Relaxed point defects in ZrTi2O6 (P1)

Each is one defect in a periodic cell, named by the atoms that it adds and removes. Nearby atoms may have rearranged, and its site needn't be the most stable one. Unless it was free, the lattice is the bulk crystal's, which may come from another functional.

One interstitial Co atom (CoO96Ti32Zr16, charge +2, atomic moments summing to 2.9 μB), loosely relaxed in r2SCAN:
145
Lattice="9.4365 -5.5436 0.0237 9.449 5.5445 0.0254 0.274 0.0124 14.9991" pbc="T T T"
O 5.845 -1.726 0.82
O 15.333 -1.718 0.828
O 10.561 3.836 0.832
O 10.94 -4.455 0.92
O 10.601 -1.751 0.898
O 10.911 1.129 0.916
O 15.623 1.095 0.948
O 6.197 1.112 0.956
O 8.299 -3.296 1.525
O 13.07 -3.194 1.575
O 8.348 2.276 1.556
O 13.023 2.378 1.575
O 8.441 -0.494 1.737
O 3.756 -0.42 1.713
O 13.165 -0.356 1.739
O 17.885 -0.46 1.755
Co 11.929 -1.694 2.397
Ti 9.532 3.463 2.446
Ti 4.85 -2.075 2.466
Ti 9.324 -2.121 2.483
Ti 14.498 -2.134 2.455
Ti 2.496 0.696 2.482
Ti 7.216 0.721 2.52
Ti 16.646 0.718 2.516
Ti 11.914 0.976 2.52
O 1.237 -0.455 3.216
O 5.985 -0.494 3.235
O 15.43 -0.53 3.247
O 10.699 -0.37 3.247
O 6.082 -3.201 3.35
O 10.819 -3.091 3.315
O 6.135 2.301 3.39
O 10.835 2.425 3.373
O 13.192 -1.775 4.027
O 8.204 -4.399 4.053
O 3.789 -1.738 4.09
O 8.463 -1.749 4.116
O 3.459 1.134 4.073
O 8.221 1.127 4.088
O 12.938 1.173 4.116
O 8.509 3.778 4.099
Zr 14.303 -0.068 4.932
Zr 4.879 -0.026 4.921
Zr 9.585 5.482 4.937
Ti 7.161 -2.859 5.016
Zr 9.623 -0.038 4.959
Ti 11.951 -2.879 5.108
Ti 7.272 2.692 5.062
Ti 11.973 2.741 5.058
O 10.923 -4.373 5.825
O 15.646 1.146 5.826
O 6.235 1.157 5.832
O 10.948 1.189 5.837
O 6.002 -1.695 5.903
O 10.73 -1.695 5.909
O 15.443 -1.709 5.912
O 10.74 3.872 5.931
O 8.343 -3.201 6.599
O 13.082 -3.201 6.618
O 3.834 -0.508 6.609
O 8.558 -0.524 6.635
O 13.262 -0.533 6.612
O 17.974 -0.532 6.649
O 8.379 2.338 6.618
O 13.085 2.362 6.637
Ti 4.816 -2.02 7.518
Ti 9.522 -2.039 7.519
Ti 14.294 -2.013 7.544
Ti 9.564 3.52 7.531
Zr 2.497 0.655 7.555
Zr 7.223 0.654 7.567
Zr 11.943 0.662 7.566
Zr 16.656 0.677 7.576
O 6.083 -3.156 8.352
O 10.809 -3.161 8.361
O 1.032 -0.433 8.39
O 5.758 -0.429 8.416
O 10.486 -0.433 8.422
O 15.198 -0.433 8.42
O 6.101 2.386 8.357
O 10.815 2.382 8.372
O 3.654 -1.653 9.08
O 8.379 -1.666 9.091
O 13.105 -1.661 9.095
O 8.396 3.881 9.101
O 3.551 1.13 9.242
O 8.263 -4.413 9.251
O 8.271 1.13 9.269
O 12.995 1.128 9.266
Ti 7.148 -2.78 9.943
Ti 11.876 -2.773 9.948
Ti 7.175 2.763 9.948
Ti 4.814 -0.035 10.044
Ti 11.887 2.759 9.955
Ti 9.551 -0.037 10.051
Ti 14.252 -0.039 10.075
Ti 18.972 -0.035 10.072
O 5.878 -1.652 10.748
O 10.605 -1.652 10.765
O 15.325 -1.657 10.767
O 10.62 3.897 10.755
O 10.714 -4.405 10.908
O 5.993 1.144 10.922
O 10.72 1.142 10.924
O 15.442 1.14 10.925
O 8.076 -3.167 11.576
O 12.804 -3.168 11.582
O 3.744 -0.414 11.62
O 8.475 -0.407 11.64
O 8.089 2.378 11.587
O 12.816 2.37 11.58
O 13.189 -0.409 11.65
O 17.913 -0.408 11.65
Ti 2.492 0.741 12.39
Ti 7.226 0.744 12.423
Ti 11.946 0.749 12.45
Ti 16.674 0.742 12.447
Zr 4.859 -2.181 12.477
Zr 9.576 -2.168 12.492
Zr 14.328 -2.199 12.498
Zr 9.606 3.377 12.483
O 1.325 -0.468 13.237
O 6.071 -0.5 13.247
O 10.774 -0.48 13.283
O 15.496 -0.493 13.26
O 6.166 -3.35 13.521
O 10.902 -3.331 13.517
O 6.199 2.19 13.538
O 10.924 2.237 13.514
O 8.369 -4.358 13.944
O 3.675 1.194 13.926
O 8.394 1.176 13.968
O 13.101 1.208 13.966
O 8.562 -1.652 14.233
O 3.835 -1.615 14.192
O 13.285 -1.643 14.226
O 8.568 3.904 14.211
Ti 12.112 -2.923 14.943
Zr 5.051 0.066 14.945
Zr 14.461 0.071 14.946
Zr 9.732 -5.468 14.972
Ti 7.325 -2.868 14.972
Zr 9.745 0.054 14.98
Ti 7.424 2.655 14.986
Ti 12.079 2.725 14.993

One interstitial Co atom (CoO96Ti32Zr16, charge +4, atomic moments summing to 1 μB), loosely relaxed in r2SCAN:
145
Lattice="9.4365 -5.5436 0.0237 9.449 5.5445 0.0254 0.274 0.0124 14.9991" pbc="T T T"
O 5.859 -1.73 0.824
O 15.313 -1.716 0.829
O 10.562 3.838 0.836
O 10.936 -4.437 0.932
O 10.91 1.14 0.927
O 15.601 1.084 0.945
O 10.735 -1.739 1.034
O 6.157 1.134 0.98
O 8.289 -3.311 1.514
O 8.342 2.267 1.543
O 13.042 2.364 1.568
O 12.982 -3.06 1.672
O 8.471 -0.491 1.729
O 3.768 -0.389 1.7
O 17.871 -0.468 1.751
O 13.038 -0.425 1.757
Ti 9.499 3.474 2.429
Ti 4.888 -2.061 2.486
Ti 9.255 -2.105 2.461
Ti 14.57 -2.139 2.464
Co 11.925 -1.707 2.463
Ti 2.502 0.679 2.483
Ti 7.22 0.73 2.526
Ti 16.642 0.726 2.508
Ti 11.916 1.113 2.532
O 5.994 -0.499 3.237
O 15.386 -0.528 3.235
O 1.23 -0.438 3.218
O 10.81 -0.422 3.233
O 6.093 -3.2 3.35
O 10.875 -2.994 3.277
O 6.154 2.287 3.403
O 10.815 2.424 3.387
O 13.104 -1.757 3.936
O 8.226 -4.391 4.031
O 8.484 -1.751 4.104
O 3.791 -1.732 4.08
O 3.454 1.145 4.076
O 8.244 1.112 4.082
O 12.957 1.191 4.111
O 8.498 3.775 4.091
Zr 4.875 -0.022 4.928
Zr 9.561 5.452 4.945
Ti 7.172 -2.853 5.044
Zr 9.656 -0.046 4.951
Zr 14.31 -0.036 4.957
Ti 7.286 2.679 5.094
Ti 11.992 2.756 5.102
Ti 11.954 -2.909 5.177
O 10.91 -4.371 5.814
O 6.249 1.149 5.831
O 10.962 1.192 5.832
O 15.662 1.151 5.824
O 6.012 -1.692 5.906
O 10.738 -1.697 5.915
O 15.419 -1.718 5.881
O 10.742 3.877 5.945
O 8.349 -3.201 6.597
O 13.092 -3.222 6.624
O 13.246 -0.554 6.586
O 3.824 -0.521 6.601
O 8.584 -0.518 6.61
O 8.383 2.331 6.629
O 13.098 2.35 6.64
O 17.953 -0.549 6.651
Ti 4.822 -2.014 7.533
Ti 9.53 -2.035 7.533
Ti 14.309 -2.006 7.557
Zr 2.494 0.635 7.567
Zr 7.24 0.636 7.564
Zr 11.946 0.65 7.567
Zr 16.671 0.681 7.592
Ti 9.563 3.515 7.55
O 6.106 2.383 8.345
O 6.085 -3.157 8.352
O 10.812 -3.167 8.362
O 1.019 -0.436 8.391
O 5.751 -0.425 8.406
O 10.486 -0.439 8.424
O 15.191 -0.43 8.401
O 10.814 2.372 8.373
O 8.37 -1.65 9.076
O 13.105 -1.662 9.09
O 3.648 -1.645 9.075
O 8.392 3.888 9.103
O 3.544 1.129 9.243
O 8.267 -4.405 9.259
O 8.272 1.132 9.269
O 12.994 1.132 9.262
Ti 7.149 -2.776 9.94
Ti 7.176 2.76 9.939
Ti 11.877 -2.773 9.95
Ti 4.812 -0.035 10.032
Ti 9.552 -0.034 10.05
Ti 11.88 2.757 9.952
Ti 14.251 -0.029 10.07
Ti 18.966 -0.038 10.079
O 5.879 -1.644 10.731
O 10.605 -1.652 10.767
O 15.333 -1.642 10.753
O 10.617 3.899 10.752
O 10.718 -4.412 10.913
O 10.715 1.143 10.928
O 5.985 1.152 10.915
O 15.431 1.153 10.929
O 8.07 -3.165 11.578
O 12.799 -3.176 11.597
O 3.746 -0.419 11.619
O 8.478 -0.409 11.644
O 13.187 -0.414 11.64
O 8.081 2.378 11.585
O 12.799 2.364 11.583
O 17.908 -0.411 11.654
Zr 4.862 -2.196 12.447
Ti 2.492 0.722 12.369
Ti 7.211 0.744 12.394
Ti 11.949 0.741 12.438
Ti 16.668 0.739 12.444
Zr 9.562 -2.154 12.485
Zr 14.339 -2.191 12.472
Zr 9.602 3.375 12.472
O 1.33 -0.475 13.24
O 6.089 -0.525 13.222
O 10.785 -0.493 13.305
O 15.478 -0.486 13.268
O 6.168 -3.346 13.511
O 10.888 -3.33 13.53
O 6.182 2.178 13.533
O 10.896 2.212 13.528
O 8.361 -4.363 13.945
O 3.674 1.17 13.968
O 8.369 1.182 13.968
O 13.092 1.197 13.966
O 13.283 -1.661 14.221
O 3.845 -1.633 14.176
O 8.559 3.901 14.208
O 8.598 -1.655 14.269
Ti 12.118 -2.969 14.878
Ti 7.32 -2.883 14.946
Zr 5.092 0.019 14.923
Zr 14.439 0.05 14.94
Zr 9.743 0.112 14.95
Zr 9.737 -5.472 14.967
Ti 7.414 2.649 14.962
Ti 12.071 2.728 14.965

One interstitial Co atom (CoO96Ti32Zr16, charge +4, atomic moments summing to 1 μB), relaxed in HSE06:
145
Lattice="9.4365 -5.5436 0.0237 9.449 5.5445 0.0254 0.274 0.0124 14.9991" pbc="T T T"
O 5.843 -1.745 0.826
O 15.3 -1.737 0.837
O 10.547 3.83 0.833
O 10.93 -4.44 0.921
O 15.594 1.077 0.932
O 10.894 1.156 0.915
O 10.724 -1.743 1.042
O 6.162 1.12 0.963
O 8.26 -3.292 1.537
O 8.32 2.291 1.562
O 13.024 2.375 1.581
O 12.953 -3.035 1.692
O 8.459 -0.483 1.734
O 3.748 -0.379 1.71
O 17.864 -0.46 1.755
O 13.013 -0.424 1.759
Ti 9.48 3.467 2.427
Ti 4.878 -2.073 2.493
Ti 9.235 -2.097 2.458
Ti 14.558 -2.125 2.472
Co 11.908 -1.697 2.474
Ti 2.486 0.678 2.486
Ti 7.204 0.728 2.53
Ti 16.631 0.72 2.503
Ti 11.901 1.127 2.528
O 5.973 -0.481 3.234
O 15.372 -0.515 3.233
O 1.216 -0.418 3.218
O 10.804 -0.409 3.233
O 6.082 -3.186 3.345
O 10.867 -2.972 3.273
O 6.151 2.303 3.387
O 10.811 2.43 3.374
O 13.092 -1.761 3.94
O 8.195 -4.419 4.036
O 8.48 -1.765 4.105
O 3.789 -1.738 4.093
O 3.439 1.132 4.079
O 8.229 1.094 4.083
O 12.943 1.188 4.111
O 8.498 3.763 4.099
Zr 4.857 -0.035 4.933
Zr 9.55 5.443 4.944
Ti 7.159 -2.864 5.044
Zr 9.644 -0.065 4.954
Zr 14.291 -0.045 4.95
Ti 7.273 2.676 5.094
Ti 11.987 2.749 5.103
Ti 11.939 -2.921 5.178
O 10.907 -4.38 5.813
O 6.244 1.142 5.82
O 15.652 1.144 5.817
O 10.958 1.179 5.825
O 6 -1.71 5.892
O 10.723 -1.71 5.907
O 15.41 -1.729 5.872
O 10.731 3.86 5.931
O 8.335 -3.186 6.604
O 13.074 -3.202 6.622
O 3.832 -0.512 6.625
O 8.587 -0.511 6.629
O 13.256 -0.538 6.605
O 8.367 2.351 6.63
O 13.085 2.368 6.645
O 17.966 -0.535 6.671
Ti 4.825 -2.018 7.541
Ti 9.529 -2.038 7.537
Ti 14.315 -2.003 7.563
Zr 2.488 0.655 7.564
Zr 7.236 0.658 7.556
Zr 11.94 0.666 7.563
Zr 16.666 0.697 7.581
Ti 9.567 3.516 7.553
O 6.116 2.396 8.345
O 10.823 -3.156 8.365
O 6.097 -3.148 8.354
O 1.029 -0.439 8.389
O 5.763 -0.426 8.401
O 10.491 -0.436 8.421
O 15.199 -0.433 8.398
O 10.827 2.385 8.37
O 3.673 -1.676 9.09
O 8.392 -1.685 9.089
O 13.125 -1.69 9.098
O 8.414 3.858 9.116
O 3.556 1.11 9.237
O 8.273 -4.429 9.251
O 8.279 1.113 9.261
O 13.003 1.112 9.257
Ti 7.192 2.756 9.947
Ti 7.166 -2.782 9.95
Ti 11.891 -2.773 9.955
Ti 4.835 -0.03 10.02
Ti 9.571 -0.027 10.041
Ti 11.896 2.753 9.958
Ti 14.272 -0.023 10.063
Ti 18.982 -0.034 10.069
O 5.895 -1.657 10.731
O 10.618 -1.665 10.765
O 15.347 -1.657 10.755
O 10.631 3.883 10.75
O 10.75 -4.443 10.894
O 6.018 1.122 10.895
O 10.747 1.114 10.907
O 15.462 1.122 10.909
O 8.094 -3.172 11.576
O 12.817 -3.177 11.594
O 3.763 -0.403 11.617
O 8.492 -0.395 11.645
O 13.206 -0.4 11.638
O 8.104 2.374 11.581
O 12.821 2.361 11.58
O 17.926 -0.397 11.655
Zr 4.865 -2.165 12.444
Ti 2.51 0.728 12.364
Ti 11.97 0.747 12.442
Ti 7.226 0.75 12.399
Zr 14.339 -2.163 12.473
Zr 9.561 -2.124 12.482
Ti 16.686 0.743 12.454
Zr 9.605 3.399 12.466
O 6.08 -0.487 13.225
O 1.33 -0.448 13.235
O 10.781 -0.464 13.299
O 15.47 -0.452 13.277
O 6.197 -3.3 13.478
O 10.906 -3.297 13.506
O 6.211 2.22 13.501
O 10.922 2.248 13.498
O 8.353 -4.385 13.966
O 3.672 1.165 13.985
O 8.371 1.166 13.988
O 13.089 1.18 13.98
O 13.284 -1.673 14.219
O 3.844 -1.646 14.18
O 8.562 3.885 14.209
O 8.6 -1.671 14.271
Ti 12.109 -2.978 14.867
Ti 7.308 -2.889 14.939
Zr 5.08 -0.004 14.947
Ti 7.407 2.642 14.95
Zr 9.739 -5.491 14.978
Zr 14.418 0.024 14.97
Zr 9.747 0.088 14.964
Ti 12.057 2.724 14.959

One interstitial Co atom (CoO96Ti32Zr16, charge +3), loosely relaxed in HSE06:
145
Lattice="9.4365 -5.5436 0.0237 9.449 5.5445 0.0254 0.274 0.0124 14.9991" pbc="T T T"
O 5.84 -1.744 0.823
O 15.305 -1.738 0.841
O 10.55 3.825 0.836
O 10.933 -4.449 0.918
O 10.897 1.15 0.917
O 15.605 1.081 0.932
O 10.676 -1.744 1.004
O 6.168 1.114 0.961
O 8.269 -3.292 1.532
O 8.322 2.289 1.568
O 13.02 2.376 1.583
O 12.957 -3.055 1.683
O 8.453 -0.488 1.746
O 3.746 -0.384 1.714
O 13.058 -0.401 1.747
O 17.87 -0.46 1.759
Ti 9.509 3.448 2.442
Ti 4.862 -2.076 2.481
Ti 9.278 -2.126 2.464
Ti 14.526 -2.116 2.47
Co 11.905 -1.702 2.481
Ti 2.48 0.688 2.486
Ti 7.206 0.718 2.521
Ti 16.635 0.712 2.504
Ti 11.928 1.037 2.514
O 5.969 -0.477 3.233
O 15.389 -0.512 3.24
O 1.22 -0.432 3.216
O 10.793 -0.412 3.242
O 6.082 -3.181 3.34
O 10.845 -3.018 3.292
O 6.143 2.319 3.38
O 10.824 2.418 3.367
O 8.194 -4.413 4.036
O 13.112 -1.755 3.966
O 8.476 -1.764 4.104
O 3.785 -1.74 4.092
O 3.441 1.128 4.077
O 8.218 1.105 4.084
O 12.942 1.185 4.11
O 8.504 3.764 4.104
Zr 9.632 -0.063 4.942
Zr 14.285 -0.061 4.945
Zr 4.859 -0.035 4.929
Zr 9.557 5.457 4.94
Ti 7.158 -2.86 5.024
Ti 11.932 -2.902 5.129
Ti 7.267 2.681 5.075
Ti 11.97 2.741 5.07
O 10.911 -4.38 5.811
O 6.241 1.145 5.819
O 15.651 1.141 5.809
O 10.951 1.176 5.82
O 5.994 -1.711 5.886
O 10.719 -1.713 5.898
O 15.414 -1.727 5.878
O 10.728 3.857 5.92
O 8.332 -3.181 6.603
O 13.067 -3.19 6.613
O 3.832 -0.507 6.628
O 8.582 -0.508 6.631
O 13.26 -0.529 6.619
O 8.364 2.358 6.626
O 13.076 2.375 6.64
O 17.972 -0.525 6.668
Ti 4.817 -2.02 7.531
Ti 9.526 -2.037 7.526
Ti 14.299 -2.014 7.55
Ti 9.563 3.519 7.543
Zr 2.486 0.672 7.553
Zr 7.23 0.663 7.556
Zr 11.936 0.677 7.558
Zr 16.657 0.699 7.576
O 6.115 2.399 8.347
O 6.094 -3.146 8.351
O 10.82 -3.149 8.365
O 1.033 -0.432 8.387
O 5.762 -0.426 8.402
O 10.491 -0.432 8.418
O 15.2 -0.434 8.403
O 10.827 2.393 8.369
O 3.676 -1.682 9.093
O 8.393 -1.685 9.092
O 13.128 -1.695 9.105
O 8.415 3.854 9.114
O 8.271 -4.43 9.249
O 3.555 1.111 9.239
O 8.28 1.113 9.262
O 13.002 1.11 9.258
Ti 7.167 -2.783 9.948
Ti 7.192 2.757 9.949
Ti 11.893 -2.777 9.957
Ti 4.836 -0.027 10.025
Ti 9.571 -0.029 10.04
Ti 11.898 2.755 9.959
Ti 14.272 -0.029 10.061
Ti 18.991 -0.026 10.069
O 5.894 -1.661 10.733
O 10.617 -1.665 10.763
O 15.345 -1.663 10.761
O 10.632 3.885 10.75
O 10.746 -4.434 10.902
O 6.023 1.118 10.898
O 10.749 1.114 10.906
O 15.464 1.117 10.908
O 8.092 -3.17 11.574
O 12.821 -3.173 11.592
O 3.765 -0.395 11.622
O 8.494 -0.394 11.643
O 13.207 -0.397 11.642
O 8.107 2.374 11.584
O 12.825 2.365 11.58
O 17.927 -0.394 11.653
Ti 2.518 0.74 12.392
Ti 11.969 0.748 12.447
Ti 7.237 0.751 12.414
Zr 4.865 -2.159 12.451
Zr 14.337 -2.163 12.487
Zr 9.569 -2.132 12.483
Ti 16.683 0.74 12.454
Zr 9.609 3.405 12.47
O 6.076 -0.481 13.233
O 1.329 -0.444 13.238
O 10.779 -0.461 13.293
O 15.477 -0.457 13.276
O 6.194 -3.305 13.481
O 10.914 -3.292 13.51
O 6.217 2.219 13.507
O 10.931 2.256 13.494
O 8.355 -4.384 13.963
O 3.664 1.175 13.983
O 8.377 1.156 13.999
O 13.09 1.182 13.982
O 13.283 -1.671 14.224
O 3.842 -1.642 14.187
O 8.567 3.882 14.214
O 8.589 -1.674 14.259
Ti 7.31 -2.884 14.945
Ti 12.087 -2.933 14.912
Zr 5.062 0.016 14.947
Zr 9.732 -5.49 14.984
Zr 14.422 0.03 14.979
Zr 9.753 0.057 14.983
Ti 7.412 2.642 14.965
Ti 12.061 2.721 14.972

One interstitial Co atom (CoO96Ti32Zr16, charge +2, atomic moments summing to 2.9 μB), loosely relaxed in HSE06:
145
Lattice="9.4365 -5.5436 0.0237 9.449 5.5445 0.0254 0.274 0.0124 14.9991" pbc="T T T"
O 5.831 -1.738 0.82
O 15.318 -1.739 0.838
O 10.546 3.825 0.83
O 10.929 -4.457 0.907
O 10.579 -1.767 0.886
O 6.2 1.098 0.943
O 10.898 1.139 0.902
O 15.613 1.09 0.931
O 8.266 -3.282 1.54
O 13.048 -3.177 1.595
O 8.329 2.298 1.575
O 13.006 2.4 1.586
O 8.437 -0.487 1.746
O 3.741 -0.41 1.719
O 13.141 -0.328 1.74
O 17.874 -0.451 1.758
Co 11.912 -1.702 2.434
Ti 9.515 3.46 2.448
Ti 4.841 -2.075 2.47
Ti 9.303 -2.14 2.48
Ti 14.495 -2.142 2.466
Ti 2.481 0.695 2.481
Ti 7.21 0.714 2.522
Ti 16.629 0.71 2.509
Ti 11.909 1.007 2.516
O 5.966 -0.472 3.234
O 15.408 -0.515 3.242
O 1.223 -0.436 3.213
O 10.709 -0.337 3.249
O 6.071 -3.182 3.344
O 10.784 -3.096 3.331
O 6.141 2.319 3.376
O 10.835 2.444 3.364
O 8.175 -4.42 4.052
O 8.458 -1.76 4.113
O 13.199 -1.789 4.051
O 3.786 -1.743 4.101
O 3.442 1.12 4.075
O 8.209 1.113 4.094
O 12.929 1.172 4.12
O 8.508 3.772 4.109
Zr 14.285 -0.084 4.933
Zr 4.862 -0.039 4.929
Zr 9.573 5.478 4.936
Ti 7.144 -2.866 5.009
Zr 9.617 -0.055 4.956
Ti 11.937 -2.894 5.114
Ti 7.267 2.688 5.065
Ti 11.966 2.738 5.059
O 10.922 -4.387 5.829
O 6.232 1.149 5.822
O 15.64 1.138 5.817
O 10.944 1.178 5.829
O 5.991 -1.712 5.89
O 10.721 -1.709 5.897
O 15.437 -1.721 5.905
O 10.73 3.859 5.918
O 8.335 -3.186 6.604
O 13.071 -3.187 6.626
O 3.84 -0.501 6.634
O 13.272 -0.52 6.635
O 8.368 2.357 6.624
O 13.074 2.379 6.646
O 8.566 -0.517 6.653
O 17.985 -0.517 6.668
Ti 4.817 -2.023 7.524
Ti 9.519 -2.043 7.522
Ti 14.299 -2.013 7.548
Ti 9.568 3.522 7.534
Zr 2.494 0.675 7.555
Zr 7.222 0.673 7.556
Zr 11.937 0.681 7.558
Zr 16.653 0.695 7.563
O 6.095 -3.148 8.353
O 10.822 -3.15 8.365
O 1.039 -0.432 8.39
O 5.769 -0.427 8.411
O 10.491 -0.428 8.419
O 15.206 -0.433 8.416
O 6.113 2.397 8.356
O 10.827 2.396 8.37
O 3.677 -1.68 9.093
O 8.399 -1.696 9.102
O 13.127 -1.688 9.107
O 8.416 3.852 9.112
O 8.269 -4.436 9.244
O 3.562 1.113 9.241
O 8.278 1.111 9.261
O 13.002 1.109 9.26
Ti 7.163 -2.786 9.948
Ti 11.893 -2.773 9.954
Ti 4.839 -0.027 10.033
Ti 9.57 -0.028 10.041
Ti 7.19 2.758 9.954
Ti 11.903 2.757 9.96
Ti 14.271 -0.031 10.066
Ti 18.987 -0.029 10.064
O 5.895 -1.664 10.746
O 10.618 -1.663 10.761
O 15.341 -1.669 10.767
O 10.634 3.883 10.752
O 10.743 -4.433 10.889
O 6.024 1.117 10.904
O 10.748 1.117 10.905
O 15.469 1.112 10.905
O 8.095 -3.173 11.574
O 12.822 -3.167 11.583
O 3.761 -0.397 11.618
O 8.489 -0.393 11.64
O 13.206 -0.394 11.649
O 8.108 2.373 11.586
O 12.835 2.37 11.579
O 17.927 -0.396 11.652
Ti 2.508 0.744 12.387
Ti 7.242 0.748 12.432
Zr 14.334 -2.167 12.495
Zr 4.862 -2.145 12.469
Zr 9.572 -2.136 12.48
Ti 16.685 0.741 12.455
Ti 11.966 0.754 12.452
Zr 9.608 3.402 12.472
O 6.063 -0.466 13.25
O 1.324 -0.443 13.233
O 10.773 -0.453 13.279
O 15.488 -0.464 13.263
O 6.189 -3.307 13.487
O 10.918 -3.299 13.488
O 6.22 2.224 13.513
O 10.944 2.27 13.482
O 3.665 1.18 13.943
O 8.358 -4.382 13.961
O 8.392 1.157 13.989
O 13.096 1.192 13.98
O 8.56 -1.67 14.229
O 13.282 -1.659 14.224
O 3.834 -1.628 14.192
O 8.571 3.883 14.211
Ti 12.091 -2.928 14.925
Zr 9.727 -5.494 14.981
Ti 7.308 -2.872 14.96
Zr 5.04 0.049 14.966
Zr 9.751 0.023 14.997
Zr 14.439 0.044 14.975
Ti 7.417 2.646 14.981
Ti 12.063 2.725 14.98

One interstitial Co atom (CoO96Ti32Zr16, charge +1, atomic moments summing to 2 μB), relaxed in HSE06:
145
Lattice="9.4365 -5.5436 0.0237 9.449 5.5445 0.0254 0.274 0.0124 14.9991" pbc="T T T"
O 5.836 -1.732 0.827
O 15.329 -1.721 0.837
O 10.558 3.826 0.839
O 10.933 -4.442 0.931
O 10.547 -1.73 0.853
O 6.199 1.11 0.937
O 10.915 1.125 0.918
O 15.638 1.103 0.942
O 8.29 -3.258 1.546
O 13.058 -3.192 1.593
O 8.333 2.306 1.57
O 13.019 2.376 1.592
O 8.427 -0.463 1.747
O 3.738 -0.417 1.724
O 13.203 -0.346 1.722
O 17.891 -0.435 1.765
Co 11.904 -1.698 2.442
Ti 4.832 -2.092 2.465
Ti 9.364 -2.1 2.479
Ti 14.453 -2.093 2.46
Ti 2.485 0.69 2.488
Ti 7.197 0.73 2.518
Ti 16.652 0.725 2.516
Ti 11.935 0.874 2.51
Ti 9.54 3.443 2.46
O 1.238 -0.455 3.221
O 5.962 -0.459 3.234
O 15.425 -0.489 3.254
O 10.665 -0.38 3.266
O 6.077 -3.171 3.352
O 10.766 -3.147 3.377
O 6.128 2.347 3.373
O 10.829 2.418 3.369
O 8.181 -4.409 4.07
O 13.221 -1.758 4.096
O 3.784 -1.747 4.101
O 8.46 -1.749 4.119
O 3.449 1.13 4.077
O 8.196 1.13 4.092
O 12.922 1.153 4.117
O 8.51 3.779 4.11
Zr 14.304 -0.064 4.947
Zr 4.866 -0.039 4.929
Zr 9.586 5.488 4.938
Ti 11.907 -2.864 5.026
Ti 7.165 -2.85 5.005
Zr 9.589 -0.038 4.968
Ti 7.25 2.703 5.038
Ti 11.941 2.729 5.018
O 10.921 -4.381 5.832
O 6.227 1.158 5.821
O 10.94 1.179 5.832
O 15.655 1.154 5.833
O 5.991 -1.703 5.89
O 10.714 -1.702 5.899
O 15.441 -1.709 5.91
O 10.729 3.853 5.908
O 8.341 -3.169 6.615
O 13.07 -3.169 6.63
O 3.842 -0.494 6.638
O 8.366 2.37 6.619
O 13.076 2.387 6.641
O 8.557 -0.506 6.667
O 13.284 -0.501 6.654
O 17.994 -0.504 6.67
Ti 4.814 -2.022 7.514
Ti 9.533 -2.031 7.518
Ti 14.269 -2.024 7.528
Zr 2.499 0.704 7.542
Ti 9.561 3.528 7.529
Zr 7.21 0.694 7.565
Zr 11.94 0.7 7.562
Zr 16.657 0.702 7.58
O 6.101 -3.134 8.357
O 10.824 -3.134 8.373
O 1.05 -0.417 8.389
O 5.769 -0.418 8.416
O 10.497 -0.416 8.421
O 15.214 -0.418 8.43
O 6.112 2.411 8.36
O 10.83 2.41 8.372
O 3.683 -1.678 9.101
O 8.406 -1.683 9.113
O 13.129 -1.68 9.119
O 8.417 3.862 9.109
O 3.561 1.122 9.248
O 8.279 -4.422 9.254
O 8.283 1.121 9.263
O 13.004 1.12 9.268
Ti 7.173 -2.771 9.951
Ti 11.899 -2.766 9.962
Ti 4.836 -0.022 10.04
Ti 9.568 -0.024 10.045
Ti 7.187 2.772 9.954
Ti 11.907 2.767 9.964
Ti 14.281 -0.027 10.061
Ti 19.008 -0.018 10.066
O 5.897 -1.659 10.754
O 10.622 -1.656 10.768
O 15.341 -1.664 10.773
O 10.635 3.892 10.757
O 10.745 -4.421 10.904
O 6.03 1.122 10.901
O 10.752 1.124 10.908
O 15.476 1.119 10.91
O 8.1 -3.157 11.58
O 12.826 -3.158 11.588
O 3.768 -0.383 11.63
O 8.491 -0.382 11.641
O 8.113 2.385 11.582
O 12.835 2.382 11.585
O 13.21 -0.383 11.654
O 17.938 -0.384 11.654
Ti 2.52 0.766 12.423
Ti 7.248 0.759 12.433
Ti 16.699 0.757 12.449
Zr 14.327 -2.16 12.511
Zr 4.867 -2.145 12.481
Zr 9.598 -2.143 12.499
Ti 11.968 0.762 12.454
Zr 9.615 3.405 12.485
O 1.333 -0.439 13.242
O 6.064 -0.458 13.254
O 15.508 -0.461 13.253
O 10.772 -0.442 13.276
O 6.189 -3.312 13.506
O 10.93 -3.296 13.51
O 6.226 2.24 13.51
O 10.945 2.27 13.502
O 8.37 -4.366 13.963
O 3.673 1.195 13.957
O 8.389 1.176 13.981
O 13.102 1.203 13.979
O 8.556 -1.651 14.225
O 3.838 -1.627 14.204
O 13.294 -1.638 14.237
O 8.578 3.9 14.217
Zr 9.735 -5.474 14.986
Ti 7.331 -2.857 14.98
Ti 12.106 -2.882 14.999
Zr 9.745 0.049 14.996
Zr 5.036 0.057 14.966
Zr 14.475 0.079 14.951
Ti 7.413 2.667 14.989
Ti 12.077 2.717 15.009
